Relaxed structures from a DFT study of the gas-phase abstraction Hf(CH3O)4 + H → Hf(CH3O)3(HCHO) + H2

They can include metastable forms and fragments. Learned potentials proposed many of the starting structures.

A free molecule (4 C, 11 H, 1 Hf and 4 O atoms, doublet), relaxed in ωB97X-D3(BJ):
20
pbc="F F F"
Hf -0.156 -0.007 0.102
C -2.936 -0.192 1.853
H -3.367 -1.183 2.028
H -3.231 0.675 2.454
O -1.787 -0.121 1.176
C 1.125 -3.043 -0.318
H 2.15 -3.091 0.089
H 1.169 -3.297 -1.392
H 0.515 -3.809 0.192
O 0.578 -1.774 -0.132
C -0.864 1.294 -2.87
H -0.298 2.228 -3.032
H -0.596 0.585 -3.674
H -1.941 1.525 -2.96
O -0.579 0.753 -1.617
C 2.073 1.916 1.64
H 2.339 2.784 1.01
H 2.996 1.344 1.844
H 1.685 2.296 2.601
O 1.124 1.116 1.006
